Relaxed structures from a DFT study of gaseous ScCp2; name: bis(cyclopentadienyl)scandium

They can include metastable forms and fragments. An ion may have rearranged or come apart. Learned potentials proposed many of the starting structures.

The neutral form of ScCp2 (10 C, 10 H and 1 Sc atoms, doublet), relaxed in ωB97X-D3(BJ):
21
pbc="F F F"
Sc 0.008 -0.007 0.005
C -1.683 0.802 1.507
C -2.266 -0.257 0.748
C -1.618 -1.468 1.122
C -0.646 -1.161 2.106
C -0.681 0.235 2.346
H -1.985 1.85 1.486
H -3.09 -0.163 0.04
H -1.84 -2.463 0.732
H 0.022 -1.876 2.59
H -0.06 0.778 3.06
C 1.003 1.525 -1.555
C 2.094 0.988 -0.814
C 2.192 -0.394 -1.115
C 1.167 -0.721 -2.037
C 0.427 0.463 -2.315
H 0.695 2.571 -1.575
H 2.751 1.544 -0.143
H 2.927 -1.088 -0.703
H 0.986 -1.708 -2.468
H -0.402 0.551 -3.018

The cation of ScCp2 (10 C, 10 H and 1 Sc atoms, charge +1, singlet), relaxed in ωB97X-D3(BJ):
21
pbc="F F F"
Sc -0.432 0.009 -0.4
C -1.811 0.796 1.389
C -2.382 -0.414 0.906
C -1.464 -1.468 1.171
C -0.325 -0.908 1.803
C -0.538 0.491 1.937
H -2.275 1.784 1.352
H -3.369 -0.521 0.448
H -1.615 -2.524 0.938
H 0.555 -1.458 2.141
H 0.148 1.203 2.398
C 1.937 0.331 -0.353
C 1.681 -0.829 -1.133
C 0.961 -0.428 -2.291
C 0.768 0.979 -2.222
C 1.372 1.447 -1.023
H 2.482 0.359 0.591
H 1.999 -1.845 -0.894
H 0.631 -1.082 -3.101
H 0.266 1.595 -2.972
H 1.41 2.484 -0.685

The anion of ScCp2 (10 C, 10 H and 1 Sc atoms, charge -1, triplet), relaxed in ωB97X-D3(BJ):
21
pbc="F F F"
Sc 0.143 -0.624 -0.252
C 0.29 1.073 -2.024
C -0.662 1.539 -1.073
C -1.798 0.686 -1.124
C -1.549 -0.306 -2.104
C -0.268 -0.072 -2.658
H 1.255 1.528 -2.249
H -0.542 2.407 -0.424
H -2.697 0.772 -0.512
H -2.208 -1.138 -2.355
H 0.219 -0.689 -3.413
C 0.223 0.55 1.893
C -0.369 -0.72 2.15
C 0.637 -1.706 1.953
C 1.834 -1.05 1.58
C 1.585 0.344 1.541
H -0.281 1.515 1.966
H -1.395 -0.902 2.471
H 0.503 -2.785 2.034
H 2.772 -1.541 1.318
H 2.308 1.119 1.281
